Relaxed structures: Cu(001) on HfN(110) (rock salt structure)

The metal film is strained to fit the substrate, and the learned potential PET-MAD placed it. DFT then relaxed the substrate's upper half and the film's two nearest planes, with the rest of the film rigid.

The substrate's slab alone (24 Hf and 24 N atoms), relaxed in r2SCAN+rVV10:
48
Lattice="3.1926 4.515 0 -9.5779 4.515 0 0 0 26.5652" pbc="T T F"
Hf -0.002 0.004 5.5
Hf -6.387 4.519 5.5
Hf -3.194 4.519 5.5
Hf -0.001 4.519 5.5
N -3.194 2.262 5.567
N -0.002 2.262 5.567
N -6.387 6.777 5.567
N -3.194 6.777 5.567
Hf -4.791 2.262 6.962
Hf -1.598 2.262 6.962
Hf 1.595 2.262 6.962
N -7.983 4.52 7.036
N -4.79 4.52 7.036
N -1.597 4.52 7.036
N 1.595 4.52 7.036
Hf -4.791 6.777 6.962
Hf 0 0 8.647
N -3.193 2.257 8.647
N 0 2.257 8.647
Hf -6.385 4.515 8.647
Hf -3.193 4.515 8.647
Hf 0 4.515 8.647
N -6.385 6.772 8.647
N -3.193 6.772 8.647
N -7.981 4.516 10.248
N -4.789 4.516 10.248
N -1.596 4.516 10.248
N 1.597 4.516 10.248
Hf -4.788 2.258 10.279
Hf -1.596 2.258 10.279
Hf 1.597 2.258 10.279
Hf -4.789 6.773 10.279
N -3.192 2.256 11.88
N 0 2.256 11.88
Hf -6.385 4.513 11.943
Hf -3.192 4.513 11.943
Hf 0.001 4.513 11.943
N -6.385 6.771 11.88
N -3.192 6.771 11.88
Hf -6.385 9.028 11.943
N -7.981 4.515 13.34
N -4.788 4.515 13.34
N -1.596 4.515 13.34
N 1.597 4.515 13.34
Hf -1.596 2.255 13.409
Hf -7.981 6.77 13.409
Hf -4.788 6.77 13.409
Hf -1.596 6.77 13.409

The strained film alone (36 Cu atoms), relaxed in r2SCAN+rVV10:
36
Lattice="3.1926 4.515 0 -9.5779 4.515 0 0 0 26.5652" pbc="T T F"
Cu -0.998 0.494 15.676
Cu -0.644 3.003 15.676
Cu -3.127 3.504 15.676
Cu -5.61 4.006 15.676
Cu -8.093 4.508 15.676
Cu -0.289 5.511 15.676
Cu -2.772 6.013 15.676
Cu -5.255 6.514 15.676
Cu -7.738 7.016 15.676
Cu 0.419 1.499 17.409
Cu -2.064 2.001 17.409
Cu -4.547 2.502 17.409
Cu 0.774 4.007 17.409
Cu -1.709 4.509 17.409
Cu -4.192 5.011 17.409
Cu -6.675 5.512 17.409
Cu -3.837 7.519 17.409
Cu -6.321 8.021 17.409
Cu -1.001 0.497 19.222
Cu -0.646 3.006 19.222
Cu -3.129 3.507 19.222
Cu -5.612 4.009 19.222
Cu -8.095 4.511 19.222
Cu -0.291 5.514 19.222
Cu -2.774 6.016 19.222
Cu -5.258 6.518 19.222
Cu -7.741 7.019 19.222
Cu 0.418 1.501 21.002
Cu -2.065 2.002 21.002
Cu -4.548 2.504 21.002
Cu 0.773 4.009 21.002
Cu -1.71 4.511 21.002
Cu -4.193 5.012 21.002
Cu -6.676 5.514 21.002
Cu -3.838 7.521 21.002
Cu -6.322 8.023 21.002
